Relaxed crystal structures

Mg2HfPd2 (I4/mmm), relaxed in r2SCAN:
{"group": "I4/mmm", "cell": {"a": 3.375, "c": 15.71}, "sites": [["Hf", "2a", 0, 0, 0], ["Pd", "4e", 0, 0, 0.4042], ["Mg", "4e", 0, 0, 0.1917]]}

PdHf2Te2 (I4/mmm), relaxed in r2SCAN:
{"group": "I4/mmm", "cell": {"a": 3.663, "c": 17.945}, "sites": [["Pd", "2a", 0, 0, 0], ["Hf", "4e", 0, 0, 0.4169], ["Te", "4e", 0, 0, 0.1612]]}

Hf2PdBi2 (I4/mmm), relaxed in r2SCAN:
{"group": "I4/mmm", "cell": {"a": 3.211, "c": 24.115}, "sites": [["Pd", "2a", 0, 0, 0], ["Hf", "4e", 0, 0, 0.4271], ["Bi", "4e", 0, 0, 0.168]]}

Hf2PdAg2 (I4/mmm), relaxed in r2SCAN:
{"group": "I4/mmm", "cell": {"a": 3.464, "c": 15.284}, "sites": [["Pd", "2a", 0, 0, 0], ["Hf", "4e", 0, 0, 0.3998], ["Ag", "4e", 0, 0, 0.2026]]}

Hf2PdZn2 (I4/mmm), relaxed in PBEsol:
{"group": "I4/mmm", "cell": {"a": 2.976, "c": 18.735}, "sites": [["Pd", "2a", 0, 0, 0], ["Hf", "4e", 0, 0, 0.3966], ["Zn", "4e", 0, 0, 0.2088]]}

Mg2Hf2Pd (I4/mmm), relaxed in PBEsol:
{"group": "I4/mmm", "cell": {"a": 3.035, "c": 21.601}, "sites": [["Pd", "2a", 0, 0, 0], ["Hf", "4e", 0, 0, 0.4134], ["Mg", "4e", 0, 0, 0.1952]]}

Mg3Hf2Pd3 (P4mm), relaxed in r2SCAN:
{"group": "P4mm", "cell": {"a": 3.287, "c": 13.165}, "sites": [["Hf", "1a", 0, 0, 0], ["Hf", "1b", 0.5, 0.5, 0.1502], ["Pd", "1a", 0, 0, 0.2714], ["Mg", "1b", 0.5, 0.5, 0.3913], ["Pd", "1a", 0, 0, 0.5054], ["Mg", "1b", 0.5, 0.5, 0.6131], ["Mg", "1a", 0, 0, 0.7615], ["Pd", "1b", 0.5, 0.5, 0.8753]]}

Mg3Hf3Pd2 (P4/mmm), relaxed in PBEsol:
{"group": "P4/mmm", "cell": {"a": 3.255, "c": 14.428}, "sites": [["Hf", "1a", 0, 0, 0], ["Hf", "2h", 0.5, 0.5, 0.1399], ["Pd", "2g", 0, 0, 0.2505], ["Mg", "2h", 0.5, 0.5, 0.3577], ["Mg", "1b", 0, 0, 0.5]]}

Mg2Hf3Pd2 (I4/mmm), relaxed in r2SCAN:
{"group": "I4/mmm", "cell": {"a": 3.287, "c": 24.645}, "sites": [["Hf", "2a", 0, 0, 0], ["Hf", "4e", 0, 0, 0.4171], ["Pd", "4e", 0, 0, 0.148], ["Mg", "4e", 0, 0, 0.2902]]}
